Relaxed point defects in Mn3Co8Si5 (Pm-3m)

Each is one defect in a periodic cell, named by the atoms that it adds and removes. Nearby atoms may have rearranged, and its site needn't be the most stable one. Unless it was free, the lattice is the bulk crystal's, which may come from another functional.

Cu in place of one Mn atom (Co32CuMn11Si20, net moment 65.4 μB), relaxed in r2SCAN:
64
Lattice="5.5709 -5.5709 -5.5709 5.5709 5.5709 -5.5709 5.5709 5.5709 5.5709" pbc="T T T"
Mn 8.364 0.007 -8.356
Co 6.936 -1.359 -6.936
Co 6.936 1.364 -6.935
Co 9.806 1.361 -6.932
Co 12.478 1.361 -6.932
Mn 8.349 -2.785 -5.563
Si 8.356 0 -5.571
Mn 8.364 2.785 -5.578
Mn 13.92 2.785 -5.578
Si 11.142 2.785 -5.549
Co 4.235 -4.21 -4.21
Co 6.907 -4.21 -4.21
Co 4.235 -1.361 -4.21
Co 6.907 -1.361 -4.21
Co 9.777 -1.364 -4.207
Co 6.936 1.365 -4.212
Co 9.776 1.359 -4.205
Co 6.936 4.205 -4.212
Co 9.776 4.212 -4.205
Co 12.507 4.212 -4.205
Si 2.786 -2.785 -2.785
Cu 5.571 -2.785 -2.785
Mn 2.793 -0.007 -2.785
Si 5.571 0.022 -2.785
Mn 8.349 -0.007 -2.785
Si 2.785 2.785 -2.785
Mn 5.571 2.785 -2.785
Si 8.356 2.785 -2.785
Mn 11.142 2.785 -2.785
Si 5.571 5.549 -2.785
Mn 8.349 5.578 -2.785
Si 11.142 5.574 -2.785
Co 1.365 -1.364 -1.364
Co 4.235 -1.361 -1.361
Co 6.907 -1.361 -1.361
Co 9.777 -1.364 -1.364
Co 1.365 1.359 -1.365
Co 4.205 1.365 -1.359
Co 6.936 1.365 -1.359
Co 9.776 1.359 -1.365
Co 4.205 4.205 -1.359
Co 6.936 4.205 -1.359
Co 9.776 4.212 -1.365
Co 9.777 6.935 -1.364
Si 2.785 0 0
Si 5.571 0.005 0.005
Si 8.356 0 0
Si 5.571 2.785 0.003
Mn 8.364 2.785 0.007
Si 11.142 2.785 -0.022
Si 5.571 5.566 0.005
Si 8.356 5.571 0
Si 11.142 5.576 -0.005
Si 11.142 8.356 -0.003
Co 4.206 1.364 1.364
Co 6.936 1.364 1.364
Co 6.936 4.207 1.364
Co 6.936 6.93 1.365
Co 9.776 6.936 1.359
Co 9.776 9.776 1.359
Si 2.784 2.785 2.785
Mn 5.571 2.785 2.785
Si 5.571 5.568 2.785
Si 5.571 5.566 5.566

Cu in place of one Co atom (Co31CuMn12Si20, net moment 70 μB), relaxed in r2SCAN:
64
Lattice="5.5709 -5.5709 -5.5709 5.5709 5.5709 -5.5709 5.5709 5.5709 5.5709" pbc="T T T"
Mn 8.363 0.007 -8.358
Co 6.938 -1.357 -6.932
Co 6.938 1.365 -6.931
Co 9.783 1.366 -6.929
Si 5.576 0.008 -5.569
Si 8.359 0.008 -5.566
Si 5.572 2.78 -5.572
Mn 8.357 2.791 -5.564
Si 11.149 2.786 -5.564
Co 4.256 -4.216 -4.217
Co 4.213 -1.357 -4.206
Co 6.937 -1.375 -4.207
Co 4.214 1.366 -4.206
Co 6.937 1.367 -4.207
Co 9.785 1.366 -4.206
Co 4.212 4.21 -4.211
Co 9.786 4.211 -4.206
Co 12.509 4.212 -4.206
Co 6.928 4.255 -4.217
Si 2.786 -2.785 -2.786
Mn 5.556 -2.762 -2.763
Mn 2.786 0.007 -2.781
Si 5.578 0.008 -2.785
Mn 8.355 0.006 -2.789
Si 2.787 2.786 -2.787
Mn 5.58 2.791 -2.787
Si 8.358 2.784 -2.786
Mn 11.151 2.784 -2.781
Mn 8.382 5.554 -2.762
Si 11.151 5.577 -2.785
Si 5.533 5.531 -2.731
Co 1.363 -1.361 -1.362
Co 4.219 -1.366 -1.367
Co 6.938 -1.361 -1.362
Co 4.215 1.366 -1.361
Co 6.938 1.366 -1.36
Co 9.783 1.361 -1.362
Co 4.206 4.205 -1.355
Co 6.938 4.211 -1.358
Co 9.777 4.217 -1.367
Co 6.937 6.936 -1.376
Co 9.782 6.937 -1.362
Co 1.357 1.355 -1.317
Si 2.842 -0.04 -0.041
Si 5.58 0.003 0.002
Si 8.352 0 -0.001
Mn 2.811 2.809 -0.017
Si 5.58 2.786 0.005
Mn 8.363 2.784 0.007
Si 11.103 2.84 -0.041
Si 5.576 5.574 0.007
Si 8.359 5.577 0.007
Mn 8.355 8.353 0.005
Cu 1.381 1.38 1.379
Co 4.198 1.365 1.364
Co 6.94 1.364 1.364
Co 4.212 4.21 1.365
Co 6.938 4.212 1.365
Co 6.937 6.935 1.366
Si 2.828 2.826 2.826
Mn 5.578 2.782 2.782
Si 5.572 5.571 2.779
Co 4.2 4.199 4.198
Si 5.518 5.516 5.515

Cu in place of one Si atom (Co32CuMn12Si19, net moment 68.1 μB), relaxed in r2SCAN:
64
Lattice="5.5709 -5.5709 -5.5709 5.5709 5.5709 -5.5709 5.5709 5.5709 5.5709" pbc="T T T"
Mn 8.355 0.002 -8.35
Co 6.934 -1.359 -6.929
Co 6.934 1.363 -6.929
Co 9.786 1.362 -6.93
Si 5.575 -2.809 -5.569
Si 5.575 0.002 -5.57
Si 8.36 0.002 -5.569
Si 5.575 2.813 -5.57
Mn 8.366 2.782 -5.569
Si 11.146 2.788 -5.569
Co 4.178 -4.173 -4.173
Co 4.215 -1.359 -4.21
Co 6.934 -1.359 -4.21
Co 4.215 1.363 -4.21
Co 6.934 1.363 -4.21
Co 9.786 1.362 -4.208
Co 4.179 4.177 -4.174
Co 6.971 4.177 -4.174
Co 9.785 4.213 -4.21
Co 12.506 4.213 -4.21
Si 2.789 -2.783 -2.784
Mn 5.575 -2.778 -2.779
Mn 2.795 0.002 -2.789
Si 5.575 0.002 -2.784
Mn 8.355 0.002 -2.789
Si 2.789 2.788 -2.784
Mn 5.575 2.783 -2.779
Si 8.36 2.788 -2.784
Mn 11.146 2.793 -2.789
Si 5.575 5.573 -2.81
Mn 8.365 5.573 -2.779
Si 11.146 5.573 -2.784
Co 1.401 -1.394 -1.395
Co 4.214 -1.358 -1.358
Co 6.936 -1.358 -1.358
Co 1.4 1.398 -1.394
Co 4.214 1.362 -1.358
Co 6.936 1.362 -1.358
Co 9.749 1.398 -1.394
Co 4.215 4.213 -1.36
Co 6.934 4.213 -1.36
Co 9.786 4.212 -1.358
Co 6.934 6.933 -1.36
Co 9.786 6.934 -1.358
Cu 0.004 0.002 0.001
Si 2.764 0.002 0.001
Si 5.575 0.002 0.001
Si 8.386 0.002 0.001
Mn 2.795 2.793 0.001
Si 5.575 2.788 0.001
Mn 8.355 2.793 0.001
Si 5.575 5.573 0.001
Si 8.36 5.573 0.001
Mn 8.355 8.353 0.001
Co 1.4 1.398 1.397
Co 4.214 1.362 1.361
Co 6.936 1.362 1.361
Co 4.215 4.213 1.363
Co 6.934 4.213 1.362
Co 6.934 6.933 1.362
Si 2.789 2.788 2.787
Mn 5.575 2.783 2.782
Si 5.575 5.573 2.813
Co 4.179 4.177 4.177

Li in place of one Mn atom (Co32LiMn11Si20, net moment 62.1 μB), relaxed in r2SCAN:
64
Lattice="5.5709 -5.5709 -5.5709 5.5709 5.5709 -5.5709 5.5709 5.5709 5.5709" pbc="T T T"
Co 9.778 -1.363 -9.776
Mn 8.358 0.004 -8.356
Si 11.142 0.031 -8.356
Co 6.935 -4.205 -6.934
Co 6.935 -1.366 -6.934
Co 9.778 -1.363 -6.937
Co 6.932 1.361 -6.931
Co 9.772 1.358 -6.929
Si 5.571 -5.559 -5.559
Mn 8.355 -2.785 -5.567
Si 5.571 -0.011 -5.559
Si 8.356 0 -5.571
Si 11.142 0.011 -5.582
Si 5.571 2.785 -5.567
Mn 8.358 2.785 -5.575
Si 11.142 2.785 -5.602
Mn 13.926 2.785 -5.575
Si 5.571 -2.785 -5.54
Co 6.941 -1.358 -4.213
Co 4.207 1.363 -4.205
Co 6.935 1.363 -4.205
Co 9.778 1.366 -4.208
Co 12.506 1.366 -4.208
Co 6.935 4.208 -4.205
Co 9.778 4.205 -4.208
Co 12.506 4.205 -4.208
Si 2.812 -2.785 -2.785
Li 5.571 -2.785 -2.785
Si 8.329 -2.785 -2.785
Mn 2.787 -0.004 -2.785
Si 5.571 -0.031 -2.785
Mn 8.355 -0.004 -2.785
Si 11.142 0.003 -2.785
Si 2.785 2.785 -2.785
Mn 5.571 2.785 -2.785
Si 8.356 2.785 -2.785
Mn 11.142 2.785 -2.785
Mn 8.355 5.575 -2.785
Si 11.142 5.567 -2.785
Co 1.361 -1.361 -1.361
Co 4.201 -1.358 -1.358
Co 6.941 -1.358 -1.358
Co 4.207 1.363 -1.366
Co 6.935 1.363 -1.366
Co 9.778 1.366 -1.363
Co 6.935 4.208 -1.366
Co 9.778 4.205 -1.363
Co 6.941 6.929 -1.358
Co 9.781 6.931 -1.361
Si 2.785 0 0
Si 5.571 -0.011 -0.011
Si 8.356 0 0
Si 5.571 2.785 -0.003
Mn 8.358 2.785 0.004
Si 8.356 5.571 0
Co 1.37 1.358 1.358
Co 4.21 1.361 1.361
Co 6.932 1.361 1.361
Co 9.772 1.358 1.358
Co 4.21 4.21 1.361
Co 6.932 4.21 1.361
Co 9.772 4.213 1.358
Mn 5.571 2.785 2.785
Co 4.21 4.21 4.21

Li in place of one Co atom (Co31LiMn12Si20, net moment 66 μB), relaxed in r2SCAN:
64
Lattice="5.5709 -5.5709 -5.5709 5.5709 5.5709 -5.5709 5.5709 5.5709 5.5709" pbc="T T T"
Mn 8.361 0.001 -8.355
Co 6.943 -1.362 -6.934
Co 6.94 1.364 -6.934
Co 9.781 1.37 -6.934
Si 5.575 0.003 -5.569
Si 8.359 0.003 -5.568
Si 5.577 2.785 -5.568
Mn 8.36 2.788 -5.571
Si 11.147 2.787 -5.569
Co 4.226 -4.215 -4.215
Co 4.21 -1.362 -4.202
Co 6.937 -1.342 -4.207
Co 4.21 1.364 -4.204
Co 6.936 1.37 -4.208
Co 9.781 1.367 -4.207
Co 4.207 4.206 -4.205
Co 6.929 4.225 -4.215
Co 9.781 4.209 -4.202
Co 12.508 4.209 -4.204
Si 2.795 -2.789 -2.79
Mn 5.606 -2.807 -2.807
Mn 2.789 0.001 -2.783
Si 5.576 0.003 -2.785
Mn 8.359 0.008 -2.785
Si 2.784 2.782 -2.778
Mn 5.573 2.788 -2.784
Si 8.355 2.793 -2.79
Mn 11.144 2.787 -2.783
Si 5.562 5.56 -2.764
Mn 8.337 5.604 -2.807
Si 11.146 5.574 -2.785
Co 1.368 -1.365 -1.366
Co 4.219 -1.366 -1.367
Co 6.935 -1.357 -1.357
Co 4.21 1.37 -1.363
Co 6.937 1.367 -1.363
Co 9.778 1.367 -1.366
Co 4.206 4.205 -1.355
Co 6.943 4.209 -1.363
Co 9.777 4.217 -1.367
Co 9.787 6.933 -1.357
Co 1.358 1.356 -1.347
Co 6.938 6.936 -1.343
Si 2.81 -0.011 -0.012
Si 5.575 0.002 0.002
Si 8.358 0.004 0.003
Mn 2.766 2.765 0.032
Si 5.576 2.787 0.003
Mn 8.361 2.787 0
Si 11.132 2.808 -0.012
Si 5.575 5.573 0.002
Si 8.359 5.574 0.002
Mn 8.359 8.358 0.008
Li 1.378 1.375 1.374
Co 4.23 1.365 1.364
Co 6.943 1.363 1.363
Co 4.216 4.214 1.361
Co 6.94 4.208 1.364
Co 6.936 6.934 1.37
Si 2.811 2.809 2.809
Mn 5.581 2.787 2.786
Si 5.577 5.575 2.784
Co 4.208 4.206 4.205
Si 5.554 5.553 5.552

Li in place of one Si atom (Co32LiMn12Si19, net moment 65.1 μB), relaxed in r2SCAN:
64
Lattice="5.5709 -5.5709 -5.5709 5.5709 5.5709 -5.5709 5.5709 5.5709 5.5709" pbc="T T T"
Mn 8.357 0.002 -8.351
Co 6.934 -1.36 -6.929
Co 6.934 1.364 -6.929
Co 9.786 1.361 -6.932
Si 5.575 -2.851 -5.569
Si 5.575 0.002 -5.569
Si 8.36 0.002 -5.569
Mn 8.364 2.784 -5.569
Si 11.146 2.788 -5.569
Si 5.575 2.855 -5.569
Co 4.165 -4.159 -4.16
Co 4.216 -1.36 -4.21
Co 6.934 -1.36 -4.21
Co 4.216 1.364 -4.21
Co 6.934 1.364 -4.21
Co 9.787 1.361 -4.207
Co 4.165 4.163 -4.16
Co 6.985 4.163 -4.16
Co 9.784 4.214 -4.21
Co 12.508 4.214 -4.21
Si 5.575 5.573 -2.852
Si 2.789 -2.783 -2.784
Mn 5.575 -2.78 -2.78
Mn 2.793 0.002 -2.788
Si 5.575 0.002 -2.784
Mn 8.357 0.002 -2.788
Si 2.789 2.788 -2.784
Mn 5.575 2.784 -2.78
Si 8.36 2.788 -2.784
Mn 11.146 2.791 -2.788
Mn 8.364 5.573 -2.78
Si 11.146 5.573 -2.784
Co 1.414 -1.408 -1.408
Co 4.213 -1.357 -1.358
Co 6.937 -1.357 -1.358
Co 1.414 1.412 -1.408
Co 4.213 1.361 -1.358
Co 6.937 1.361 -1.358
Co 9.736 1.412 -1.408
Co 4.216 4.214 -1.361
Co 6.934 4.214 -1.361
Co 9.786 4.211 -1.358
Co 6.934 6.932 -1.361
Co 9.786 6.935 -1.358
Li 0.004 0.002 0.001
Si 2.721 0.002 0.001
Si 5.575 0.002 0.001
Si 8.428 0.002 0.001
Mn 2.793 2.791 0.001
Si 5.575 2.788 0.001
Mn 8.357 2.791 0.001
Si 5.575 5.573 0.001
Si 8.36 5.573 0.001
Mn 8.357 8.355 0.001
Co 1.414 1.412 1.411
Co 4.213 1.361 1.361
Co 6.937 1.361 1.361
Co 4.216 4.214 1.364
Co 6.934 4.214 1.363
Co 6.934 6.932 1.363
Si 2.789 2.788 2.787
Mn 5.575 2.784 2.783
Si 5.575 5.573 2.855
Co 4.165 4.163 4.162

Bi in place of one Mn atom (BiCo32Mn11Si20, net moment 66 μB), relaxed in r2SCAN:
64
Lattice="5.5709 -5.5709 -5.5709 5.5709 5.5709 -5.5709 5.5709 5.5709 5.5709" pbc="T T T"
Mn 8.367 0.002 -8.355
Co 9.773 1.317 -6.885
Co 6.934 1.363 -6.93
Mn 8.354 -2.783 -5.569
Si 8.36 0.002 -5.569
Si 5.575 2.788 -5.572
Mn 8.367 2.788 -5.569
Mn 13.925 2.788 -5.57
Si 11.145 2.788 -5.438
Co 6.947 -1.313 -4.254
Co 6.945 1.38 -4.214
Co 9.775 1.357 -4.192
Co 6.945 4.195 -4.215
Co 9.775 4.218 -4.192
Co 12.516 4.218 -4.192
Bi 5.575 -2.783 -2.784
Mn 2.796 0.002 -2.784
Mn 8.354 0.002 -2.784
Si 5.575 0.134 -2.784
Si 2.789 2.788 -2.784
Mn 5.575 2.788 -2.784
Si 8.36 2.788 -2.784
Mn 11.146 2.788 -2.784
Si 5.575 5.441 -2.784
Mn 8.354 5.573 -2.784
Si 11.146 5.575 -2.784
Co 1.363 -1.358 -1.359
Co 4.204 1.38 -1.353
Co 6.945 1.38 -1.354
Co 9.775 1.357 -1.376
Co 4.204 4.195 -1.353
Co 6.945 4.195 -1.354
Co 9.775 4.218 -1.376
Co 12.516 4.218 -1.376
Co 9.786 6.934 -1.359
Co 4.202 -1.313 -1.314
Co 6.947 -1.313 -1.314
Co 6.947 6.888 -1.314
Si 11.145 2.788 -0.13
Si 2.789 0.002 0.001
Si 5.575 0.016 0.015
Si 8.36 0.002 0.001
Si 5.575 2.788 0.004
Mn 8.367 2.788 0.001
Si 5.575 5.56 0.015
Si 8.36 5.573 0.001
Si 11.146 5.587 -0.012
Co 1.376 1.318 1.317
Co 9.773 1.318 1.317
Co 9.773 4.258 1.317
Co 4.216 1.363 1.362
Co 6.934 1.363 1.362
Co 4.216 4.212 1.362
Co 6.934 4.212 1.362
Co 6.945 6.928 1.379
Co 9.775 6.951 1.356
Co 9.775 9.766 1.356
Si 2.925 2.788 2.787
Mn 5.575 2.788 2.787
Si 8.225 2.788 2.787
Si 5.575 5.571 2.787
Co 4.216 4.212 4.212
Co 6.945 6.928 4.195
Si 5.575 5.559 5.559

Bi in place of one Co atom (BiCo31Mn12Si20, net moment 70 μB), relaxed in r2SCAN:
64
Lattice="5.5709 -5.5709 -5.5709 5.5709 5.5709 -5.5709 5.5709 5.5709 5.5709" pbc="T T T"
Co 6.935 1.363 -6.933
Co 9.771 1.353 -6.921
Si 5.572 0.023 -5.569
Si 8.348 0.01 -5.559
Si 5.578 2.769 -5.564
Mn 8.354 2.775 -5.569
Si 11.154 2.777 -5.561
Co 4.22 -4.211 -4.211
Co 6.93 -1.342 -4.212
Co 4.209 1.363 -4.206
Co 6.933 1.371 -4.209
Co 9.78 1.365 -4.208
Co 6.93 4.22 -4.211
Co 9.791 4.2 -4.217
Co 12.505 4.209 -4.206
Si 5.583 0.01 -2.794
Mn 8.351 0.022 -2.791
Mn 5.572 2.775 -2.788
Si 8.345 2.776 -2.796
Mn 11.143 2.783 -2.796
Si 11.152 5.583 -2.794
Mn 13.917 5.572 -2.788
Mn 5.502 -2.727 -2.727
Mn 8.414 5.502 -2.727
Si 5.427 5.427 -2.636
Co 4.235 -1.389 -1.389
Co 6.943 -1.357 -1.357
Co 1.359 1.359 -1.351
Co 4.22 1.353 -1.371
Co 6.934 1.365 -1.362
Co 9.774 1.363 -1.368
Co 6.924 4.2 -1.35
Co 9.752 4.235 -1.389
Co 12.495 4.22 -1.371
Co 9.785 6.943 -1.357
Co 4.181 4.181 -1.336
Co 6.93 6.93 -1.342
Si 2.934 -0.144 -0.144
Mn 2.843 2.843 -0.069
Si 10.998 2.934 -0.144
Si 5.594 0.002 0.002
Si 8.34 0.007 0.007
Si 5.581 2.777 0.012
Mn 8.346 2.783 0.001
Si 5.572 5.572 0.023
Si 8.348 5.583 0.01
Mn 8.351 8.351 0.022
Bi 1.406 1.406 1.406
Co 4.229 1.359 1.359
Co 6.942 1.362 1.362
Co 4.214 4.214 1.373
Co 6.935 4.209 1.363
Co 9.771 4.22 1.353
Co 6.933 6.933 1.371
Co 9.774 9.774 1.363
Mn 5.593 2.78 2.78
Si 8.347 2.775 2.775
Si 5.578 5.578 2.769
Mn 8.354 5.572 2.775
Si 8.345 8.345 2.776
Si 2.936 2.936 2.936
Co 4.206 4.206 4.206
Co 6.934 4.203 4.203
Si 5.454 5.454 5.454

Bi in place of one Si atom (BiCo32Mn12Si19, net moment 69 μB), relaxed in r2SCAN:
64
Lattice="5.5709 -5.5709 -5.5709 5.5709 5.5709 -5.5709 5.5709 5.5709 5.5709" pbc="T T T"
Mn 8.36 0.002 -8.355
Co 6.95 1.365 -6.932
Co 9.771 1.365 -6.932
Si 5.575 0.002 -5.569
Si 8.36 0.016 -5.583
Si 5.589 2.788 -5.556
Mn 8.36 2.788 -5.569
Si 11.132 2.788 -5.555
Co 6.875 -1.298 -4.269
Co 4.212 1.365 -4.195
Co 6.937 1.377 -4.207
Co 9.783 1.377 -4.207
Co 4.212 4.21 -4.195
Co 6.937 4.198 -4.207
Co 9.783 4.198 -4.207
Co 12.508 4.21 -4.195
Si 2.789 -2.783 -2.784
Mn 5.525 -2.783 -2.784
Mn 2.789 0.002 -2.784
Si 5.561 0.016 -2.784
Mn 8.36 0.052 -2.784
Si 2.79 2.788 -2.784
Mn 5.575 2.788 -2.784
Si 8.36 2.788 -2.784
Mn 11.146 2.788 -2.784
Mn 8.36 5.523 -2.784
Si 5.561 5.559 -2.784
Si 11.16 5.559 -2.784
Co 1.379 -1.36 -1.361
Co 4.2 -1.36 -1.361
Co 4.212 1.365 -1.373
Co 6.937 1.377 -1.361
Co 9.783 1.377 -1.361
Co 4.212 4.21 -1.373
Co 6.937 4.198 -1.361
Co 9.783 4.198 -1.361
Co 12.508 4.21 -1.373
Co 6.875 -1.298 -1.299
Co 6.875 6.873 -1.299
Co 9.846 6.873 -1.299
Si 0.004 0.002 0.002
Si 2.789 -0.012 -0.013
Si 5.575 0.002 0.001
Si 8.36 0.016 0.015
Mn 2.789 2.788 -0.048
Si 5.589 2.788 -0.012
Mn 8.36 2.788 0.001
Si 11.132 2.788 -0.013
Si 5.575 5.573 0.001
Si 8.36 5.559 0.015
Mn 8.36 8.358 0.051
Co 1.304 1.302 1.302
Co 4.275 1.302 1.301
Co 4.275 4.273 1.301
Co 6.95 1.365 1.364
Co 9.771 1.365 1.364
Co 6.95 4.21 1.364
Co 9.771 4.21 1.364
Co 6.937 6.936 1.376
Bi 2.79 2.788 2.787
Mn 5.625 2.788 2.787
Si 5.589 5.587 2.787
Co 6.937 6.936 4.197
Co 4.275 4.273 4.272

Rh in place of one Mn atom (Co32Mn11RhSi20, net moment 66 μB), relaxed in r2SCAN:
64
Lattice="5.5709 -5.5709 -5.5709 5.5709 5.5709 -5.5709 5.5709 5.5709 5.5709" pbc="T T T"
Mn 8.363 0.001 -8.355
Co 6.937 -1.358 -6.938
Co 9.779 1.342 -6.909
Co 6.939 1.369 -6.936
Mn 8.357 -2.783 -5.571
Si 8.36 0.002 -5.57
Si 5.575 2.788 -5.573
Mn 8.363 2.788 -5.568
Si 11.146 2.788 -5.552
Mn 13.928 2.788 -5.568
Co 6.941 -1.337 -4.23
Co 4.212 1.371 -4.209
Co 6.937 1.371 -4.21
Co 9.783 1.362 -4.201
Co 4.212 4.204 -4.209
Co 6.937 4.204 -4.21
Co 9.783 4.213 -4.201
Co 12.508 4.213 -4.201
Si 2.803 -2.783 -2.784
Rh 5.575 -2.783 -2.784
Si 8.346 -2.783 -2.784
Mn 2.792 0.003 -2.784
Si 5.575 0.02 -2.784
Mn 8.357 0.004 -2.784
Si 2.789 2.788 -2.784
Mn 5.575 2.787 -2.784
Si 8.36 2.788 -2.784
Mn 11.146 2.788 -2.784
Si 5.575 5.555 -2.784
Mn 8.357 5.571 -2.784
Si 11.146 5.577 -2.784
Co 1.368 -1.365 -1.365
Co 1.367 1.362 -1.367
Co 4.212 1.371 -1.359
Co 6.938 1.371 -1.358
Co 9.783 1.362 -1.367
Co 4.212 4.204 -1.359
Co 6.937 4.204 -1.359
Co 9.783 4.213 -1.367
Co 9.781 6.94 -1.366
Co 4.209 -1.337 -1.338
Co 6.941 -1.337 -1.337
Co 6.941 6.912 -1.338
Si 2.789 0.002 0.001
Si 5.575 0.018 0.017
Si 8.36 0.002 0.002
Si 5.575 2.788 0.005
Mn 8.363 2.788 0
Si 11.146 2.788 -0.017
Si 5.575 5.557 0.017
Si 8.36 5.573 0.002
Si 11.145 5.589 -0.015
Co 1.371 1.342 1.341
Co 9.779 1.342 1.341
Co 9.779 4.234 1.341
Co 4.21 1.369 1.368
Co 6.939 1.369 1.368
Co 4.21 4.206 1.368
Co 6.939 4.206 1.368
Co 6.937 6.933 1.37
Mn 5.575 2.788 2.787
Si 5.575 5.569 2.787
Co 4.21 4.206 4.205
Si 5.575 5.557 5.557

Rh in place of one Co atom (Co31Mn12RhSi20, net moment 68 μB), relaxed in r2SCAN:
64
Lattice="5.5709 -5.5709 -5.5709 5.5709 5.5709 -5.5709 5.5709 5.5709 5.5709" pbc="T T T"
Mn 8.358 0.004 -8.357
Co 6.936 1.365 -6.931
Co 9.778 1.363 -6.927
Si 5.579 0.003 -5.566
Si 8.358 0.006 -5.568
Si 5.577 2.786 -5.567
Mn 8.358 2.785 -5.568
Si 11.147 2.785 -5.566
Co 6.935 -1.362 -4.209
Co 4.213 1.365 -4.208
Co 6.938 1.364 -4.206
Co 9.784 1.364 -4.206
Co 4.208 4.206 -4.208
Co 6.939 4.201 -4.205
Co 9.788 4.205 -4.209
Co 12.509 4.212 -4.208
Mn 2.788 0.004 -2.787
Si 5.577 0.006 -2.786
Mn 8.357 0.003 -2.787
Mn 5.577 2.785 -2.786
Si 8.358 2.783 -2.787
Mn 11.147 2.786 -2.787
Si 5.544 5.542 -2.753
Si 11.149 5.575 -2.786
Mn 5.533 -2.743 -2.744
Mn 8.401 5.532 -2.744
Co 1.365 -1.365 -1.366
Co 4.208 -1.355 -1.356
Co 6.939 -1.355 -1.356
Co 4.217 1.363 -1.366
Co 6.938 1.364 -1.36
Co 9.779 1.363 -1.366
Co 4.218 4.216 -1.366
Co 6.936 4.205 -1.356
Co 9.789 4.206 -1.356
Co 12.507 4.216 -1.366
Co 6.935 6.933 -1.363
Co 9.788 6.937 -1.356
Si 2.821 -0.029 -0.03
Si 5.576 0.006 0.005
Si 8.358 0.005 0.004
Mn 2.83 2.828 -0.04
Si 5.578 2.785 0.003
Mn 8.358 2.786 0.003
Si 11.115 2.819 -0.029
Si 5.578 5.577 0.002
Si 8.358 5.575 0.005
Mn 8.357 8.356 0.002
Rh 1.368 1.366 1.366
Co 4.21 1.363 1.362
Co 6.936 1.365 1.365
Co 9.774 1.367 1.366
Co 4.217 4.215 1.365
Co 6.936 4.212 1.364
Co 9.778 4.216 1.362
Co 6.938 6.936 1.363
Si 2.821 2.819 2.819
Mn 5.575 2.785 2.784
Si 8.355 2.785 2.784
Si 5.577 5.576 2.785
Si 8.358 8.356 2.782
Co 4.209 4.208 4.207
Co 6.939 6.937 4.2
Si 5.544 5.542 5.541

Rh in place of one Si atom (Co32Mn12RhSi19, net moment 69 μB), relaxed in r2SCAN:
64
Lattice="5.5709 -5.5709 -5.5709 5.5709 5.5709 -5.5709 5.5709 5.5709 5.5709" pbc="T T T"
Mn 8.347 0 -8.347
Co 6.93 -1.359 -6.93
Co 6.93 1.359 -6.93
Co 9.783 1.359 -6.93
Si 5.571 -2.803 -5.571
Si 5.571 0 -5.571
Si 8.356 0 -5.571
Si 5.571 2.803 -5.571
Mn 8.366 2.776 -5.571
Si 11.142 2.785 -5.571
Co 4.154 -4.154 -4.154
Co 4.212 -1.359 -4.212
Co 6.93 -1.359 -4.212
Co 4.212 1.359 -4.212
Co 6.93 1.359 -4.212
Co 9.783 1.359 -4.212
Co 4.154 4.154 -4.154
Co 6.988 4.154 -4.154
Co 9.782 4.212 -4.212
Co 12.501 4.212 -4.212
Si 2.785 -2.785 -2.785
Mn 5.571 -2.776 -2.776
Mn 2.795 0 -2.795
Si 5.571 0 -2.785
Mn 8.347 0 -2.795
Si 2.785 2.785 -2.785
Mn 5.571 2.776 -2.776
Si 8.356 2.785 -2.785
Mn 11.142 2.795 -2.795
Si 5.571 5.571 -2.803
Mn 8.366 5.571 -2.776
Si 11.142 5.571 -2.785
Co 1.417 -1.417 -1.417
Co 4.212 -1.359 -1.359
Co 6.93 -1.359 -1.359
Co 1.417 1.417 -1.417
Co 4.212 1.359 -1.359
Co 6.93 1.359 -1.359
Co 9.725 1.417 -1.417
Co 4.212 4.212 -1.359
Co 6.93 4.212 -1.359
Co 9.783 4.212 -1.359
Co 6.93 6.93 -1.359
Co 9.783 6.93 -1.359
Rh 0 0 0
Si 2.767 0 0
Si 5.571 0 0
Si 8.374 0 0
Mn 2.795 2.795 0
Si 5.571 2.785 0
Mn 8.347 2.795 0
Si 5.571 5.571 0
Si 8.356 5.571 0
Mn 8.347 8.347 0
Co 1.417 1.417 1.417
Co 4.212 1.359 1.359
Co 6.93 1.359 1.359
Co 4.212 4.212 1.359
Co 6.93 4.212 1.359
Co 6.93 6.93 1.359
Si 2.785 2.785 2.785
Mn 5.571 2.776 2.776
Si 5.571 5.571 2.803
Co 4.154 4.154 4.154

Ir in place of one Mn atom (Co32IrMn11Si20, net moment 66.1 μB), relaxed in r2SCAN:
64
Lattice="5.5709 -5.5709 -5.5709 5.5709 5.5709 -5.5709 5.5709 5.5709 5.5709" pbc="T T T"
Mn 8.364 0 -8.355
Co 9.781 1.335 -6.902
Co 6.941 1.371 -6.938
Mn 8.356 -2.783 -5.573
Si 8.36 0.003 -5.57
Si 5.575 2.788 -5.575
Mn 8.364 2.788 -5.567
Mn 13.927 2.788 -5.566
Si 11.146 2.788 -5.546
Co 6.941 -1.329 -4.238
Co 4.212 1.372 -4.21
Co 6.937 1.372 -4.21
Co 9.783 1.362 -4.2
Co 4.213 4.203 -4.21
Co 6.937 4.203 -4.21
Co 9.783 4.213 -4.199
Co 12.508 4.214 -4.199
Si 2.808 -2.783 -2.784
Ir 5.577 -2.783 -2.784
Si 8.34 -2.783 -2.784
Mn 2.793 0.004 -2.784
Si 5.575 0.026 -2.784
Mn 8.357 0.006 -2.784
Si 2.789 2.788 -2.784
Mn 5.575 2.787 -2.784
Si 8.36 2.787 -2.784
Mn 11.146 2.787 -2.784
Si 5.575 5.549 -2.784
Mn 8.356 5.569 -2.784
Si 11.145 5.579 -2.784
Co 1.37 -1.367 -1.368
Co 4.213 1.372 -1.358
Co 6.937 1.373 -1.358
Co 9.784 1.362 -1.368
Co 4.213 4.203 -1.358
Co 6.937 4.202 -1.358
Co 9.784 4.213 -1.369
Co 12.508 4.214 -1.369
Co 9.778 6.942 -1.368
Co 4.21 -1.331 -1.331
Co 6.94 -1.329 -1.33
Co 6.941 6.905 -1.33
Si 2.789 0.002 0.001
Si 5.574 0.025 0.024
Si 8.36 0.003 0.002
Si 5.574 2.788 0.007
Mn 8.364 2.788 -0.001
Si 11.146 2.788 -0.022
Si 5.574 5.551 0.023
Si 8.36 5.573 0.002
Si 11.145 5.595 -0.021
Co 1.37 1.334 1.333
Co 9.781 1.335 1.335
Co 9.781 4.24 1.334
Co 4.207 1.371 1.37
Co 6.941 1.371 1.371
Co 4.207 4.204 1.37
Co 6.941 4.204 1.37
Co 6.937 6.932 1.372
Mn 5.575 2.788 2.787
Si 5.575 5.567 2.787
Co 4.208 4.204 4.203
Co 6.937 6.932 4.202
Si 5.574 5.551 5.551
